Relaxed structures: Tb on AlGaAs2(001)

The contact is strained to fit the semiconductor's face, in one or more orientations, and the learned potential PET-MAD chose the terminations. DFT then relaxed each cell, with the semiconductor's middle held.

A periodic cell with two interfaces (Al16As39Ga16Tb29), relaxed in r2SCAN:
100
Lattice="4.0147 4.0147 0 -8.0294 8.0294 0 2.6291 -4.7992 38.6572" pbc="T T T"
As -2.007 4.015 0
As 2.007 4.015 0
As -6.022 8.029 0
As -2.007 8.029 0
Al -2.007 2.007 1.411
Al 2.007 2.007 1.411
Al -6.022 6.022 1.411
Al -2.007 6.022 1.411
As 0 2.007 2.822
As -4.015 6.022 2.822
As 0 6.022 2.822
As -4.015 10.037 2.822
Ga 0 0 4.245
Ga -4.015 4.015 4.245
Ga 0 4.015 4.245
Ga -4.015 8.029 4.245
As -2.008 4.051 5.649
As 2.007 4.024 5.694
As -6.018 7.991 5.653
As -2.018 8.033 5.674
Al 2.011 1.954 7.049
Al -1.981 2.08 7.061
Al -6.1 5.994 7.11
Al -1.98 6.039 7.087
As 0.044 1.916 8.507
As 0.032 6.083 8.512
As -4.052 6.162 8.51
As -4.086 10.101 8.633
Tb 1.872 4.106 9.722
Ga -4.584 4.217 10.002
Tb -6.209 7.857 10.067
Ga -3.223 8.189 10.075
Tb -1.836 5.591 10.645
Ga 0.067 2.075 11.025
Ga -2.403 2.498 11.582
As -6.009 6.602 12.75
Tb -3.962 8.595 13.041
Tb -4.07 4.297 13.096
Tb -0.047 4.295 13.168
As -2.128 6.339 13.488
Tb 0.109 0.534 13.695
As 2.127 2.545 13.989
As -2.11 2.347 14.166
Tb -5.359 6.415 15.638
Tb 1.475 4.34 16.321
Tb -1.97 7.2 16.358
As 0.544 0.19 16.512
Tb -2.407 3.846 16.492
Tb 3.228 1.599 16.617
Tb -0.435 2.038 18.572
Tb -4.037 5.245 18.816
Tb -0.076 5.578 18.987
Tb 1.568 -0.466 19.125
Tb -3.513 8.639 19.71
Tb 2.211 3.226 20.218
Tb -2.074 3.416 21.292
Tb -1.72 6.836 21.355
Tb -4.956 6.08 21.852
Tb 0.507 0.948 22.187
Tb 0.789 4.769 23.436
Tb 4.275 1.175 23.471
As -4.802 3.554 23.867
Tb -2.636 5.297 24.254
As -0.566 -0.079 24.607
As 1.604 2.066 24.587
Tb 2.088 -0.533 25.961
Tb -0.951 2.443 25.995
As 4.481 1.103 26.51
As 0.431 5.05 26.499
Tb -1.168 7.58 26.717
As -3.465 5.747 26.824
Tb 2.432 3.061 27.234
Al 0.635 0.82 28.593
Al 0.763 -2.106 28.828
Al -3.391 1.885 28.837
Al -3.295 4.632 28.959
As -1.354 1.194 30.085
As 2.656 1.283 30.051
As 2.672 -2.802 30.189
As -1.311 5.233 30.213
Ga 2.669 -0.742 31.539
Ga -1.317 3.2 31.579
Ga 2.583 3.234 31.557
Ga -1.447 7.24 31.621
As 0.623 -0.771 32.947
As 4.611 -0.779 33.029
As -3.381 3.227 32.969
As 0.637 3.219 33.029
Al 0.622 1.223 34.402
Al 4.636 1.223 34.402
Al -3.393 5.237 34.402
Al 0.622 5.238 34.402
As 2.629 -2.792 35.813
As -1.386 1.223 35.813
As 2.629 1.223 35.813
As -1.386 5.238 35.813
Ga 2.629 -0.784 37.235
Ga -1.386 3.23 37.235
Ga 2.629 3.23 37.235
Ga -1.386 7.245 37.235

A periodic cell with two interfaces (Al25As56Ga24Tb38), relaxed in r2SCAN:
143
Lattice="4.0147 8.0294 0 -8.0294 8.0294 0 4.7353 -0.1777 35.7545" pbc="T T T"
As -2.007 4.015 0
As 2.007 4.015 0
As -6.022 8.029 0
As -2.007 8.029 0
As 2.007 8.029 0
As -2.007 12.044 0
Al -2.007 6.022 1.411
Al 2.007 6.022 1.411
Al -6.022 10.037 1.411
Al -2.007 10.037 1.411
Al 2.007 10.037 1.411
Al -2.007 14.051 1.411
As 0 2.007 2.822
As -4.015 6.022 2.822
As 0 6.022 2.822
As -4.015 10.037 2.822
As 0 10.037 2.822
As -4.015 14.051 2.822
Ga 0 4.015 4.245
Ga -4.015 8.029 4.245
Ga 0 8.029 4.245
Ga 4.015 8.029 4.245
Ga -4.015 12.044 4.245
Ga 0 12.044 4.245
As -1.996 4.029 5.632
As -6.024 8.031 5.605
As -2 7.967 5.637
As 1.999 3.943 5.72
As 2.01 8.158 5.722
As -2.009 12.008 5.726
Al 1.928 6.069 6.953
Al -2.059 14.133 7.019
Al -1.878 5.993 7.1
Al -6.011 9.869 7.144
Al -1.973 9.889 7.082
Al 2.01 10.237 7.259
As -3.974 5.96 8.392
As 3.958 6.049 8.595
As 0.036 6.064 8.632
As -3.959 10.02 8.589
As 0.116 1.863 8.758
As -0.13 9.901 8.755
Ga -2.391 3.957 9.135
Tb 1.965 4.058 9.216
Tb -2.014 12.11 9.245
Tb 1.955 8.002 9.507
Ga -4.302 7.821 9.868
Ga 5.322 8.02 10.264
As -2.16 3.759 11.552
Tb -4.085 10.28 11.636
Tb -0.034 1.995 11.799
Tb 3.789 5.969 11.759
Tb -0.376 9.844 11.83
Tb -0.308 5.987 11.917
As -2.746 7.776 11.912
As 1.812 4.068 11.96
As -2.081 12.195 11.994
Ga 1.872 7.989 12.56
Tb 0.241 13.334 13.113
Tb -5.856 7.952 13.157
Tb 2.174 10.727 14.296
Ga 0.428 7.837 14.644
Tb -2.782 12.424 14.73
As 0.777 1.753 14.813
Tb 1.742 4.391 14.78
Tb -2.595 8.216 14.814
Al -0.641 10.462 14.908
Ga -1.15 5.56 14.975
Tb 3.358 7.475 15.545
As -0.969 14.714 15.543
Tb 0.662 12.607 16.732
Tb 2.484 1.126 17.107
Tb -0.321 2.976 17.37
Tb 0.757 9.338 17.358
Tb -2.318 10.495 17.449
Tb 0.288 6.315 17.562
Tb -2.308 13.86 17.943
Tb 2.773 4.306 18.282
Tb -2.912 7.495 18.316
Tb 3.424 7.874 19.219
As 1.967 10.407 19.76
Tb -0.58 11.946 20.059
Tb -1.58 5.252 20.342
As 4.678 5.313 20.601
Tb -0.321 8.584 20.629
Tb -3.679 10.354 20.617
Tb 0.581 2.426 21.109
Tb -1.278 15.302 21.126
Tb 1.822 5.692 21.27
As -1.275 10.488 22.48
As -0.715 6.539 22.697
As 2.793 2.152 23.205
Tb 4.926 4.488 23.413
Tb 0.874 12.402 23.36
As 2.763 10.145 23.479
Tb -2.797 8.358 23.81
As 2.836 6.405 23.902
As -1.051 14.519 23.884
Tb 0.666 4.342 24.092
Tb 0.759 8.315 24.458
Tb 4.825 8.394 24.463
Al -1.34 10.424 25.643
Al 2.907 2.633 25.744
Al -1.49 5.665 25.824
Al 2.694 10.847 25.868
Al -1.211 13.178 25.978
Al 2.832 5.302 26.072
As 4.766 9.882 27.026
As 0.715 9.932 27.1
As 0.669 5.854 27.157
As -3.261 9.866 27.167
As 4.835 5.846 27.304
As 0.669 13.859 27.382
Ga 0.74 3.843 28.622
Ga 0.739 7.904 28.596
Ga 4.751 3.799 28.693
Ga -3.332 7.902 28.679
Ga 4.751 7.924 28.655
Ga 0.73 11.848 28.729
As 2.728 3.832 30.085
As -1.276 7.864 30.053
As 2.724 7.86 30.063
As 6.731 7.867 30.108
As -1.288 11.844 30.12
As 2.764 11.844 30.085
Al 2.728 1.83 31.499
Al -1.287 5.844 31.499
Al 2.728 5.844 31.499
Al 6.743 5.844 31.499
Al -1.287 9.859 31.499
Al 2.728 9.859 31.499
As 4.735 1.83 32.91
As 0.721 5.844 32.91
As 4.735 5.844 32.91
As 0.721 9.859 32.91
As 4.735 9.859 32.91
As 0.721 13.874 32.91
Ga 0.721 3.837 34.332
Ga 4.735 3.837 34.332
Ga -3.294 7.852 34.332
Ga 0.721 7.852 34.332
Ga 4.735 7.852 34.332
Ga 0.721 11.866 34.332
